Relaxed structures from a DFT study of PH3 adsorbed on bare θ-TaN(0001), ending in Ta

They can include metastable forms and reference structures, such as a clean host or a free molecule. Learned potentials proposed many of the starting structures, and made any amorphous part.

A slab (H3N36PTa48), relaxed in r2SCAN+rVV10 with the first 36 atoms held:
88
Lattice="10.1499 0 0 -5.0749 8.79 0 0 0 26" pbc="T T F"
Ta 0 0 5
Ta 5.075 0 5
Ta 2.537 1.465 5
Ta 7.612 1.465 5
Ta 0 2.93 5
Ta 5.075 2.93 5
Ta -2.537 4.395 5
Ta 2.537 4.395 5
Ta 0 5.86 5
Ta 5.075 5.86 5
Ta -2.537 7.325 5
Ta 2.537 7.325 5
N 3.383 0 6.44
N 8.458 0 6.44
N 0.846 1.465 6.44
N 5.921 1.465 6.44
N -1.692 2.93 6.44
N 3.383 2.93 6.44
N 0.846 4.395 6.44
N 5.921 4.395 6.44
N -1.692 5.86 6.44
N 3.383 5.86 6.44
N -4.229 7.325 6.44
N 0.846 7.325 6.44
Ta 0 0 7.88
Ta 5.075 0 7.88
Ta 2.537 1.465 7.88
Ta 7.612 1.465 7.88
Ta 0 2.93 7.88
Ta 5.075 2.93 7.88
Ta -2.537 4.395 7.88
Ta 2.537 4.395 7.88
Ta 0 5.86 7.88
Ta 5.075 5.86 7.88
Ta -2.537 7.325 7.88
Ta 2.537 7.325 7.88
N 0.843 1.466 9.321
N 5.919 1.462 9.32
N -1.694 2.932 9.324
N 3.382 2.929 9.321
N 0.843 4.396 9.325
N 5.924 4.395 9.324
N -1.692 5.859 9.332
N 3.386 5.858 9.321
N -4.226 7.323 9.325
N 0.845 7.321 9.323
N -1.695 8.787 9.323
N 3.383 8.788 9.321
Ta 0 -0.001 10.764
Ta 2.533 1.466 10.761
Ta 7.61 1.462 10.761
Ta -0.003 2.933 10.77
Ta 5.074 2.926 10.761
Ta -2.538 4.394 10.783
Ta 2.537 4.394 10.764
Ta -0.001 5.861 10.782
Ta 5.079 5.859 10.77
Ta -2.536 7.325 10.782
Ta 2.541 7.322 10.761
Ta -0.002 8.787 10.763
N 3.389 0.016 12.177
N 0.836 1.473 12.183
N 5.915 1.454 12.176
N 3.385 2.925 12.174
N 8.46 2.906 12.176
N 0.852 4.39 12.187
N 5.9 4.384 12.176
N -1.69 5.862 12.222
N 3.396 5.855 12.183
N 0.857 7.338 12.177
N 5.913 7.328 12.187
N 3.378 8.789 12.174
Ta -0.015 0.027 13.631
Ta 5.077 0.003 13.636
Ta 7.614 1.44 13.638
Ta 2.542 1.472 13.634
Ta -0.014 2.899 13.642
Ta 5.054 2.919 13.638
Ta 2.569 4.395 13.631
Ta 5.054 5.833 13.642
Ta 2.541 7.332 13.634
Ta 7.568 4.318 13.686
Ta 0.036 5.884 13.672
Ta -2.534 7.367 13.671
H 0.913 4.393 14.745
H 5.885 7.385 14.743
P -1.754 5.754 15.439
H -1.687 5.869 16.843

A slab (H3N36PTa48), relaxed in r2SCAN+rVV10 with the first 36 atoms held:
88
Lattice="10.1499 0 0 -5.0749 8.79 0 0 0 26" pbc="T T F"
Ta 0 0 5
Ta 5.075 0 5
Ta 2.537 1.465 5
Ta 7.612 1.465 5
Ta 0 2.93 5
Ta 5.075 2.93 5
Ta -2.537 4.395 5
Ta 2.537 4.395 5
Ta 0 5.86 5
Ta 5.075 5.86 5
Ta -2.537 7.325 5
Ta 2.537 7.325 5
N 3.383 0 6.44
N 8.458 0 6.44
N 0.846 1.465 6.44
N 5.921 1.465 6.44
N -1.692 2.93 6.44
N 3.383 2.93 6.44
N 0.846 4.395 6.44
N 5.921 4.395 6.44
N -1.692 5.86 6.44
N 3.383 5.86 6.44
N -4.229 7.325 6.44
N 0.846 7.325 6.44
Ta 0 0 7.88
Ta 5.075 0 7.88
Ta 2.537 1.465 7.88
Ta 7.612 1.465 7.88
Ta 0 2.93 7.88
Ta 5.075 2.93 7.88
Ta -2.537 4.395 7.88
Ta 2.537 4.395 7.88
Ta 0 5.86 7.88
Ta 5.075 5.86 7.88
Ta -2.537 7.325 7.88
Ta 2.537 7.325 7.88
N 0.844 1.464 9.322
N 5.92 1.463 9.321
N -1.693 2.931 9.322
N 3.382 2.929 9.32
N 0.845 4.394 9.322
N 5.921 4.395 9.323
N -1.693 5.859 9.324
N 3.384 5.86 9.322
N 0.846 7.323 9.322
N 5.92 7.323 9.324
N -1.693 8.789 9.321
N 3.383 8.789 9.322
Ta 2.534 1.465 10.764
Ta 7.61 1.465 10.766
Ta -0.001 2.933 10.769
Ta 5.075 2.931 10.767
Ta -2.537 4.395 10.771
Ta 2.539 4.393 10.766
Ta -0.003 5.859 10.772
Ta 5.074 5.86 10.771
Ta -2.538 7.324 10.771
Ta 2.54 7.325 10.769
Ta -5.074 8.787 10.772
Ta 0.002 8.787 10.764
N 3.396 0.023 12.17
N 8.454 0.004 12.18
N 0.838 1.47 12.182
N 5.918 1.457 12.173
N 3.378 2.924 12.173
N 8.459 2.922 12.183
N 0.851 4.393 12.18
N 5.916 4.387 12.187
N -1.693 5.854 12.195
N 3.377 5.857 12.183
N 0.854 7.321 12.182
N 5.916 7.321 12.195
Ta 2.534 1.463 13.645
Ta 7.61 1.461 13.644
Ta 5.046 2.881 13.639
Ta 2.536 4.391 13.644
Ta -2.52 7.356 13.626
Ta 0 8.786 13.645
Ta -0.022 0.045 13.653
Ta -0.005 2.929 13.652
Ta 7.599 4.363 13.675
Ta 5.054 5.832 13.675
Ta 0.05 5.864 13.653
Ta 2.539 7.32 13.652
P -3.327 5.957 15.438
H -2.45 4.508 15.563
H 5.131 5.992 15.564
H -3.329 5.952 16.849

A slab (H3N36PTa48), relaxed in r2SCAN+rVV10 with the first 36 atoms held:
88
Lattice="10.1499 0 0 -5.0749 8.79 0 0 0 26" pbc="T T F"
Ta 0 0 5
Ta 5.075 0 5
Ta 2.537 1.465 5
Ta 7.612 1.465 5
Ta 0 2.93 5
Ta 5.075 2.93 5
Ta -2.537 4.395 5
Ta 2.537 4.395 5
Ta 0 5.86 5
Ta 5.075 5.86 5
Ta -2.537 7.325 5
Ta 2.537 7.325 5
N 3.383 0 6.44
N 8.458 0 6.44
N 0.846 1.465 6.44
N 5.921 1.465 6.44
N -1.692 2.93 6.44
N 3.383 2.93 6.44
N 0.846 4.395 6.44
N 5.921 4.395 6.44
N -1.692 5.86 6.44
N 3.383 5.86 6.44
N -4.229 7.325 6.44
N 0.846 7.325 6.44
Ta 0 0 7.88
Ta 5.075 0 7.88
Ta 2.537 1.465 7.88
Ta 7.612 1.465 7.88
Ta 0 2.93 7.88
Ta 5.075 2.93 7.88
Ta -2.537 4.395 7.88
Ta 2.537 4.395 7.88
Ta 0 5.86 7.88
Ta 5.075 5.86 7.88
Ta -2.537 7.325 7.88
Ta 2.537 7.325 7.88
N 8.457 0 9.323
N 0.845 1.465 9.322
N 5.919 1.463 9.321
N 3.383 2.93 9.323
N 8.456 2.931 9.323
N 0.845 4.396 9.323
N 5.922 4.394 9.325
N -1.691 5.858 9.329
N 3.385 5.86 9.321
N -4.227 7.324 9.323
N 0.845 7.323 9.325
N -1.693 8.787 9.323
Ta 0.001 0.002 10.766
Ta 2.535 1.465 10.765
Ta 7.61 1.465 10.764
Ta -0.001 2.932 10.765
Ta 5.074 2.93 10.766
Ta -2.536 4.394 10.778
Ta 2.539 4.397 10.764
Ta 0 5.859 10.778
Ta 5.08 5.861 10.768
Ta -2.536 7.324 10.775
Ta 2.538 7.326 10.766
Ta -0.003 8.787 10.768
N 3.382 0.007 12.177
N 8.463 0.004 12.177
N 0.841 1.472 12.183
N 5.913 1.458 12.181
N -1.683 2.918 12.174
N 3.373 2.928 12.176
N 0.851 4.381 12.175
N 5.907 4.394 12.183
N -1.691 5.854 12.222
N 3.393 5.863 12.18
N 0.853 7.335 12.184
N 5.914 7.329 12.177
Ta 5.073 0.031 13.635
Ta 10.147 0.002 13.649
Ta 2.534 1.468 13.645
Ta 7.623 1.467 13.638
Ta -0.002 2.932 13.638
Ta 5.053 2.897 13.636
Ta 2.529 4.384 13.638
Ta 5.047 5.876 13.634
Ta 2.579 7.325 13.637
Ta 7.599 4.37 13.663
Ta 0.027 5.86 13.663
Ta -2.565 7.369 13.678
H 5.866 4.358 14.735
H 0.901 7.35 14.734
P -1.667 5.807 15.515
H -2.44 7.145 15.638

A slab (H3N36PTa48), relaxed in rev-vdW-DF2 with the first 36 atoms held:
88
Lattice="10.1844 0 0 -5.0922 8.8199 0 0 0 26.0884" pbc="T T F"
Ta 0 0 5.017
Ta 5.092 0 5.017
Ta 2.546 1.47 5.017
Ta 7.638 1.47 5.017
Ta 0 2.94 5.017
Ta 5.092 2.94 5.017
Ta -2.546 4.41 5.017
Ta 2.546 4.41 5.017
Ta 0 5.88 5.017
Ta 5.092 5.88 5.017
Ta -2.546 7.35 5.017
Ta 2.546 7.35 5.017
N 3.394 0 6.462
N 8.487 0 6.462
N 0.849 1.47 6.462
N 5.941 1.47 6.462
N -1.698 2.94 6.462
N 3.395 2.94 6.462
N 0.849 4.41 6.462
N 5.941 4.41 6.462
N -1.698 5.88 6.462
N 3.394 5.88 6.462
N -4.243 7.35 6.462
N 0.849 7.35 6.462
Ta 0 0 7.907
Ta 5.092 0 7.907
Ta 2.546 1.47 7.907
Ta 7.638 1.47 7.907
Ta 0 2.94 7.907
Ta 5.092 2.94 7.907
Ta -2.546 4.41 7.907
Ta 2.546 4.41 7.907
Ta 0 5.88 7.907
Ta 5.092 5.88 7.907
Ta -2.546 7.35 7.907
Ta 2.546 7.35 7.907
N 0.847 1.47 9.354
N 5.941 1.469 9.352
N -1.698 2.941 9.354
N 3.393 2.939 9.352
N 0.847 4.41 9.354
N 5.941 4.41 9.354
N -1.699 5.879 9.356
N 3.396 5.88 9.354
N 0.849 7.348 9.354
N 5.941 7.348 9.356
N -1.698 8.819 9.352
N 3.395 8.819 9.354
Ta 2.543 1.47 10.8
Ta 7.637 1.47 10.802
Ta -0.001 2.943 10.805
Ta 5.092 2.94 10.803
Ta -2.546 4.41 10.807
Ta 2.547 4.409 10.802
Ta -0.004 5.88 10.808
Ta 5.092 5.88 10.807
Ta -2.546 7.35 10.807
Ta 2.549 7.35 10.805
Ta -5.091 8.817 10.808
Ta 0.002 8.818 10.8
N 3.408 0.023 12.211
N 8.483 0.003 12.222
N 0.841 1.476 12.222
N 5.939 1.462 12.214
N 3.389 2.935 12.214
N 8.488 2.934 12.225
N 0.853 4.408 12.222
N 5.936 4.402 12.23
N -1.7 5.875 12.239
N 3.389 5.878 12.225
N 0.858 7.347 12.222
N 5.937 7.345 12.239
Ta -0.019 0.041 13.696
Ta 2.54 1.472 13.687
Ta 7.635 1.463 13.685
Ta -0.003 2.941 13.693
Ta 5.064 2.892 13.681
Ta 2.542 4.404 13.685
Ta 7.625 4.378 13.718
Ta 0.045 5.884 13.696
Ta 5.071 5.852 13.719
Ta 2.548 7.348 13.693
Ta -2.524 7.389 13.671
Ta 0.005 8.816 13.687
P -3.334 5.982 15.494
H -2.368 4.528 15.601
H 5.127 6.084 15.605
H -3.36 5.931 16.914

A slab (H3N36PTa48), relaxed in vdW-DF2 with the first 36 atoms held:
88
Lattice="10.427 0 0 -5.2135 9.03 0 0 0 26.7098" pbc="T T F"
Ta 0 0 5.136
Ta 5.214 0 5.136
Ta 2.606 1.505 5.136
Ta 7.82 1.505 5.136
Ta 0 3.01 5.136
Ta 5.214 3.01 5.136
Ta -2.606 4.515 5.136
Ta 2.606 4.515 5.136
Ta 0 6.02 5.136
Ta 5.213 6.02 5.136
Ta -2.606 7.525 5.136
Ta 2.606 7.525 5.136
N 3.475 0 6.616
N 8.689 0 6.616
N 0.869 1.505 6.616
N 6.083 1.505 6.616
N -1.738 3.01 6.616
N 3.475 3.01 6.616
N 0.869 4.515 6.616
N 6.083 4.515 6.616
N -1.738 6.02 6.616
N 3.475 6.02 6.616
N -4.345 7.525 6.616
N 0.869 7.525 6.616
Ta 0 0 8.095
Ta 5.214 0 8.095
Ta 2.606 1.505 8.095
Ta 7.82 1.505 8.095
Ta 0 3.01 8.095
Ta 5.214 3.01 8.095
Ta -2.606 4.515 8.095
Ta 2.606 4.515 8.095
Ta 0 6.02 8.095
Ta 5.213 6.02 8.095
Ta -2.606 7.525 8.095
Ta 2.606 7.525 8.095
N 0.867 1.505 9.575
N 6.082 1.504 9.574
N -1.739 3.012 9.576
N 3.474 3.009 9.574
N 0.868 4.515 9.575
N 6.083 4.516 9.577
N -1.739 6.019 9.579
N 3.478 6.02 9.576
N 0.869 7.524 9.575
N 6.082 7.523 9.579
N -1.739 9.029 9.574
N 3.476 9.029 9.575
Ta 2.604 1.505 11.057
Ta 7.818 1.507 11.059
Ta -0.002 3.014 11.062
Ta 5.214 3.011 11.06
Ta -2.607 4.516 11.069
Ta 2.609 4.514 11.059
Ta -0.005 6.02 11.066
Ta 5.215 6.02 11.069
Ta -2.608 7.523 11.067
Ta 2.611 7.526 11.062
Ta -5.212 9.026 11.066
Ta 0.001 9.027 11.057
N 3.486 0.019 12.495
N 8.685 0.006 12.502
N 0.859 1.512 12.503
N 6.079 1.497 12.494
N 3.471 3.003 12.494
N 8.688 3.007 12.51
N 0.876 4.515 12.502
N 6.079 4.509 12.517
N -1.742 6.018 12.526
N 3.474 6.018 12.51
N 0.88 7.52 12.503
N 6.083 7.52 12.525
Ta -0.023 0.057 14.023
Ta 2.602 1.506 14.017
Ta 7.819 1.496 14.014
Ta 0 3.004 14.023
Ta 5.18 2.953 14.009
Ta 2.599 4.509 14.015
Ta 0.061 6.029 14.024
Ta 2.602 7.522 14.023
Ta -2.579 7.573 14.015
Ta 0.003 9.027 14.017
Ta 7.806 4.47 14.072
Ta 5.181 5.985 14.072
H -2.409 4.609 15.947
P -3.404 6.144 15.853
H 5.198 6.238 15.948
H -3.469 6.029 17.261

A slab (H3N36PTa48), relaxed in RPBE with the first 36 atoms held:
88
Lattice="10.2676 0 0 -5.1338 8.892 0 0 0 26.3016" pbc="T T F"
Ta 0 0 5.058
Ta 5.134 0 5.058
Ta 2.566 1.482 5.058
Ta 7.7 1.482 5.058
Ta 0 2.964 5.058
Ta 5.134 2.964 5.058
Ta -2.566 4.446 5.058
Ta 2.566 4.446 5.058
Ta 0 5.928 5.058
Ta 5.134 5.928 5.058
Ta -2.566 7.41 5.058
Ta 2.566 7.41 5.058
N 3.422 0 6.515
N 8.556 0 6.515
N 0.856 1.482 6.515
N 5.99 1.482 6.515
N -1.712 2.964 6.515
N 3.422 2.964 6.515
N 0.856 4.446 6.515
N 5.99 4.446 6.515
N -1.712 5.928 6.515
N 3.422 5.928 6.515
N -4.278 7.41 6.515
N 0.856 7.41 6.515
Ta 0 0 7.971
Ta 5.134 0 7.971
Ta 2.566 1.482 7.971
Ta 7.7 1.482 7.971
Ta 0 2.964 7.971
Ta 5.134 2.964 7.971
Ta -2.566 4.446 7.971
Ta 2.566 4.446 7.971
Ta 0 5.928 7.971
Ta 5.134 5.928 7.971
Ta -2.566 7.41 7.971
Ta 2.566 7.41 7.971
N 0.854 1.481 9.43
N 5.989 1.48 9.428
N -1.712 2.965 9.43
N 3.421 2.963 9.428
N 0.854 4.445 9.43
N 5.99 4.446 9.431
N -1.712 5.927 9.433
N 3.424 5.928 9.43
N 0.856 7.408 9.43
N 5.989 7.408 9.432
N -1.712 8.89 9.428
N 3.423 8.891 9.43
Ta 2.564 1.482 10.888
Ta 7.699 1.482 10.891
Ta -0.001 2.967 10.893
Ta 5.134 2.965 10.891
Ta -2.567 4.446 10.896
Ta 2.568 4.444 10.891
Ta -0.004 5.927 10.896
Ta 5.134 5.928 10.896
Ta -2.567 7.409 10.896
Ta 2.57 7.41 10.893
Ta -5.133 8.889 10.896
Ta 0.002 8.889 10.888
N 3.435 0.023 12.309
N 8.552 0.004 12.319
N 0.847 1.488 12.321
N 5.986 1.474 12.311
N 3.417 2.957 12.311
N 8.557 2.957 12.323
N 0.861 4.444 12.319
N 5.984 4.437 12.328
N -1.713 5.924 12.337
N 3.417 5.925 12.323
N 0.865 7.405 12.321
N 5.987 7.406 12.337
Ta -0.02 0.046 13.805
Ta 2.562 1.482 13.797
Ta 7.697 1.476 13.796
Ta 5.103 2.912 13.791
Ta -0.004 2.964 13.804
Ta 2.563 4.44 13.796
Ta 7.686 4.414 13.833
Ta 0.05 5.934 13.806
Ta 5.114 5.899 13.833
Ta -2.545 7.447 13.784
Ta 2.569 7.406 13.804
Ta 0.002 8.888 13.797
P -3.366 6.025 15.61
H -2.411 4.57 15.724
H 5.165 6.124 15.724
H -3.395 5.973 17.031

A slab (H3N36PTa48), relaxed in rev-vdW-DF2 with the first 36 atoms held:
88
Lattice="10.1844 0 0 -5.0922 8.8199 0 0 0 26.0884" pbc="T T F"
Ta 0 0 5.017
Ta 5.092 0 5.017
Ta 2.546 1.47 5.017
Ta 7.638 1.47 5.017
Ta 0 2.94 5.017
Ta 5.092 2.94 5.017
Ta -2.546 4.41 5.017
Ta 2.546 4.41 5.017
Ta 0 5.88 5.017
Ta 5.092 5.88 5.017
Ta -2.546 7.35 5.017
Ta 2.546 7.35 5.017
N 3.394 0 6.462
N 8.487 0 6.462
N 0.849 1.47 6.462
N 5.941 1.47 6.462
N -1.698 2.94 6.462
N 3.395 2.94 6.462
N 0.849 4.41 6.462
N 5.941 4.41 6.462
N -1.698 5.88 6.462
N 3.394 5.88 6.462
N -4.243 7.35 6.462
N 0.849 7.35 6.462
Ta 0 0 7.907
Ta 5.092 0 7.907
Ta 2.546 1.47 7.907
Ta 7.638 1.47 7.907
Ta 0 2.94 7.907
Ta 5.092 2.94 7.907
Ta -2.546 4.41 7.907
Ta 2.546 4.41 7.907
Ta 0 5.88 7.907
Ta 5.092 5.88 7.907
Ta -2.546 7.35 7.907
Ta 2.546 7.35 7.907
N 8.486 -0.001 9.353
N 0.847 1.472 9.352
N 5.939 1.468 9.354
N 3.395 2.941 9.353
N 8.484 2.941 9.356
N 0.848 4.412 9.356
N 5.944 4.409 9.355
N -1.697 5.879 9.362
N 3.397 5.88 9.354
N 0.848 7.346 9.355
N -4.241 7.35 9.354
N -1.7 8.817 9.354
Ta 0 0.002 10.798
Ta 2.543 1.471 10.797
Ta 7.635 1.467 10.802
Ta -0.003 2.944 10.802
Ta 5.093 2.937 10.802
Ta -2.545 4.409 10.816
Ta 2.549 4.412 10.802
Ta -0.002 5.878 10.817
Ta 5.097 5.88 10.803
Ta -2.546 7.35 10.816
Ta 2.548 7.348 10.802
Ta -0.003 8.815 10.802
N 3.393 0.014 12.213
N 0.842 1.479 12.215
N 5.931 1.457 12.226
N 3.393 2.938 12.222
N 8.489 2.92 12.219
N 0.861 4.4 12.221
N 5.929 4.405 12.218
N 3.409 5.881 12.227
N 0.856 7.356 12.219
N 5.93 7.356 12.214
N 3.396 8.817 12.222
N -1.7 5.877 12.268
Ta 5.074 -0.001 13.675
Ta 10.167 0.011 13.678
Ta 7.629 1.44 13.685
Ta 2.542 1.493 13.675
Ta 0.015 2.908 13.678
Ta 5.072 2.94 13.685
Ta 2.572 4.405 13.686
Ta 7.615 4.353 13.709
Ta 0.048 5.874 13.711
Ta 5.097 5.892 13.679
Ta -2.575 7.407 13.719
Ta 2.553 7.365 13.683
H 6.765 2.89 14.762
H 1.739 5.879 14.762
P -1.736 5.878 15.477
H -1.711 5.859 16.896

A slab (H3N36PTa48), relaxed in vdW-DF2 with the first 36 atoms held:
88
Lattice="10.427 0 0 -5.2135 9.03 0 0 0 26.7098" pbc="T T F"
Ta 0 0 5.136
Ta 5.214 0 5.136
Ta 2.606 1.505 5.136
Ta 7.82 1.505 5.136
Ta 0 3.01 5.136
Ta 5.214 3.01 5.136
Ta -2.606 4.515 5.136
Ta 2.606 4.515 5.136
Ta 0 6.02 5.136
Ta 5.213 6.02 5.136
Ta -2.606 7.525 5.136
Ta 2.606 7.525 5.136
N 3.475 0 6.616
N 8.689 0 6.616
N 0.869 1.505 6.616
N 6.083 1.505 6.616
N -1.738 3.01 6.616
N 3.475 3.01 6.616
N 0.869 4.515 6.616
N 6.083 4.515 6.616
N -1.738 6.02 6.616
N 3.475 6.02 6.616
N -4.345 7.525 6.616
N 0.869 7.525 6.616
Ta 0 0 8.095
Ta 5.214 0 8.095
Ta 2.606 1.505 8.095
Ta 7.82 1.505 8.095
Ta 0 3.01 8.095
Ta 5.214 3.01 8.095
Ta -2.606 4.515 8.095
Ta 2.606 4.515 8.095
Ta 0 6.02 8.095
Ta 5.213 6.02 8.095
Ta -2.606 7.525 8.095
Ta 2.606 7.525 8.095
N 0.867 1.506 9.574
N 6.081 1.503 9.576
N 3.476 3.01 9.575
N 8.686 3.011 9.578
N 0.868 4.517 9.578
N 6.085 4.513 9.578
N -1.738 6.019 9.586
N 3.477 6.019 9.576
N -4.342 7.525 9.577
N 0.868 7.521 9.578
N -1.741 9.027 9.576
N 3.474 9.029 9.575
Ta 0 0.002 11.056
Ta 2.603 1.506 11.055
Ta 7.816 1.503 11.059
Ta -0.004 3.016 11.06
Ta 5.215 3.007 11.059
Ta -2.605 4.514 11.077
Ta 2.61 4.518 11.06
Ta -0.002 6.018 11.077
Ta 5.22 6.019 11.061
Ta -2.607 7.524 11.078
Ta 2.608 7.522 11.059
Ta -0.003 9.024 11.06
N 3.473 0.014 12.496
N 0.861 1.516 12.496
N 6.073 1.491 12.509
N 3.475 3.01 12.509
N 8.688 2.99 12.502
N 0.882 4.508 12.504
N 6.072 4.507 12.501
N 3.49 6.021 12.51
N 0.877 7.528 12.502
N 6.072 7.533 12.498
N 3.474 9.027 12.508
N -1.739 6.015 12.566
Ta 5.2 0.007 14.001
Ta 10.41 0.01 14.009
Ta 2.604 1.526 14.006
Ta 7.819 1.466 14.015
Ta 0.02 2.969 14.005
Ta 5.182 3.011 14.016
Ta 2.635 4.499 14.017
Ta 0.047 6.016 14.049
Ta 5.208 6.032 14.006
Ta 2.617 7.551 14.015
Ta 7.795 4.458 14.05
Ta -2.643 7.594 14.066
H 6.921 2.951 15.062
H 1.788 6.019 15.062
P -1.784 6.02 15.835
H -1.754 5.998 17.248

A slab (H3N36PTa48), relaxed in RPBE with the first 36 atoms held:
88
Lattice="10.2676 0 0 -5.1338 8.892 0 0 0 26.3016" pbc="T T F"
Ta 0 0 5.058
Ta 5.134 0 5.058
Ta 2.566 1.482 5.058
Ta 7.7 1.482 5.058
Ta 0 2.964 5.058
Ta 5.134 2.964 5.058
Ta -2.566 4.446 5.058
Ta 2.566 4.446 5.058
Ta 0 5.928 5.058
Ta 5.134 5.928 5.058
Ta -2.566 7.41 5.058
Ta 2.566 7.41 5.058
N 3.422 0 6.515
N 8.556 0 6.515
N 0.856 1.482 6.515
N 5.99 1.482 6.515
N -1.712 2.964 6.515
N 3.422 2.964 6.515
N 0.856 4.446 6.515
N 5.99 4.446 6.515
N -1.712 5.928 6.515
N 3.422 5.928 6.515
N -4.278 7.41 6.515
N 0.856 7.41 6.515
Ta 0 0 7.971
Ta 5.134 0 7.971
Ta 2.566 1.482 7.971
Ta 7.7 1.482 7.971
Ta 0 2.964 7.971
Ta 5.134 2.964 7.971
Ta -2.566 4.446 7.971
Ta 2.566 4.446 7.971
Ta 0 5.928 7.971
Ta 5.134 5.928 7.971
Ta -2.566 7.41 7.971
Ta 2.566 7.41 7.971
N 0.854 1.483 9.428
N 5.988 1.48 9.43
N 3.422 2.964 9.429
N 8.554 2.965 9.432
N 0.855 4.448 9.432
N 5.992 4.444 9.432
N -1.711 5.927 9.439
N 3.424 5.927 9.43
N -4.276 7.41 9.43
N 0.854 7.406 9.431
N -1.714 8.889 9.43
N 3.421 8.891 9.429
Ta 0 0.002 10.886
Ta 2.564 1.483 10.885
Ta 7.697 1.479 10.889
Ta -0.003 2.969 10.891
Ta 5.134 2.962 10.89
Ta -2.566 4.444 10.905
Ta 2.57 4.448 10.89
Ta -0.001 5.926 10.906
Ta 5.139 5.927 10.892
Ta -2.567 7.41 10.905
Ta 2.568 7.407 10.89
Ta -0.003 8.887 10.89
N 3.421 0.015 12.311
N 0.849 1.492 12.313
N 5.979 1.468 12.324
N 8.558 2.942 12.317
N 3.421 2.962 12.321
N 0.868 4.436 12.32
N 5.978 4.44 12.317
N 3.437 5.929 12.325
N 0.863 7.415 12.318
N 5.977 7.417 12.313
N 3.424 8.889 12.32
N -1.714 5.926 12.366
Ta 5.116 0.001 13.785
Ta 10.25 0.013 13.788
Ta 2.563 1.506 13.785
Ta 7.692 1.45 13.793
Ta 0.016 2.931 13.789
Ta 5.113 2.962 13.795
Ta 2.593 4.441 13.795
Ta 7.677 4.389 13.822
Ta 0.045 5.923 13.823
Ta 5.137 5.941 13.791
Ta 2.575 7.425 13.793
Ta -2.595 7.468 13.833
H 6.82 2.913 14.87
H 1.752 5.927 14.87
P -1.764 5.924 15.599
H -1.733 5.907 17.019
